Relaxed point defects in Ag2InGaO4 (P-3m1)

Each is one defect in a periodic cell, named by the atoms that it adds and removes. Nearby atoms may have rearranged, and its site needn't be the most stable one. Unless it was free, the lattice is the bulk crystal's, which may come from another functional.

Ag in place of one Ga atom (Ag25Ga11In12O48, charge -2), loosely relaxed in r2SCAN:
96
Lattice="9.3859 5.419 0 0 10.8379 0 0 0 12.5795" pbc="T T T"
In 1.574 2.71 -0.001
In 0.01 5.418 -0.001
In 1.573 8.132 -0.001
In 0.011 10.837 -0.001
In 3.136 10.837 0.001
O 0.009 1.803 1.144
O 1.575 4.517 1.149
O 4.703 4.518 1.148
O 0.009 7.225 1.139
O 3.138 7.226 1.148
O 6.266 7.226 1.138
O 1.571 9.937 1.149
O 4.703 9.935 1.15
O 7.831 9.934 1.148
O 3.14 12.645 1.141
O 6.268 12.644 1.146
O 7.834 15.356 1.144
Ag 3.147 1.819 3.226
Ag 0.004 1.887 3.234
Ag 1.573 4.526 3.25
Ag 4.687 4.517 3.248
Ag -0.001 7.208 3.224
Ag 3.134 7.218 3.248
Ag 6.245 7.234 3.223
Ag 1.628 9.901 3.238
Ag 4.705 9.936 3.249
Ag 7.82 9.941 3.248
Ag 6.255 12.634 3.248
Ag 7.751 15.311 3.234
O 3.162 1.832 5.287
O 7.523 4.347 5.259
O 4.65 4.516 5.332
O 1.574 4.55 5.333
O 3.137 7.197 5.331
O 6.205 7.251 5.285
O 9.379 7.565 5.26
O 1.851 9.766 5.264
O 4.72 9.935 5.332
O 7.796 9.965 5.331
O 6.229 12.613 5.332
O 9.376 12.596 5.285
Ga 1.567 2.73 6.289
Ga 4.684 2.71 6.288
Ga 3.122 5.421 6.288
Ga 6.227 5.419 6.286
Ag 9.377 5.42 6.286
Ga 1.566 8.111 6.289
Ga 4.684 8.129 6.287
Ga 7.803 8.147 6.285
Ga 3.142 10.839 6.29
Ga 6.251 10.837 6.288
Ga 9.377 10.839 6.288
Ga 7.803 13.528 6.288
O 3.14 3.645 7.244
O 1.575 6.292 7.243
O 4.652 6.324 7.244
O 6.233 9.061 7.244
O 4.722 11.741 7.244
O 7.797 11.71 7.245
O 1.847 1.072 7.317
O 6.208 3.588 7.288
O 7.521 6.492 7.312
O 3.165 9.007 7.29
O 9.379 9.081 7.29
O 9.378 14.113 7.316
Ag 3.137 3.624 9.328
Ag 1.571 6.317 9.328
Ag 4.688 6.323 9.327
Ag 7.767 6.356 9.336
Ag 0.004 8.954 9.34
Ag 6.258 9.039 9.326
Ag 4.705 11.741 9.328
Ag 7.819 11.733 9.328
Ag 1.641 11.784 9.344
Ag 6.246 14.44 9.349
Ag 0.007 3.631 9.351
Ag 3.148 9.024 9.351
O 0.011 3.613 11.435
O 3.139 3.613 11.428
O 1.576 6.323 11.429
O 4.703 6.323 11.427
O 7.836 6.321 11.428
O 0.011 9.036 11.429
O 3.14 9.031 11.436
O 6.268 9.032 11.426
O 1.572 11.74 11.433
O 4.703 11.74 11.43
O 7.832 11.741 11.428
O 6.267 14.45 11.433
In 3.139 5.418 12.578
In 6.269 5.418 12.575
In 4.704 8.13 12.578
In 7.832 8.129 12.576
In 6.268 10.836 12.578
In 4.703 13.55 12.578
In 7.833 13.551 12.576
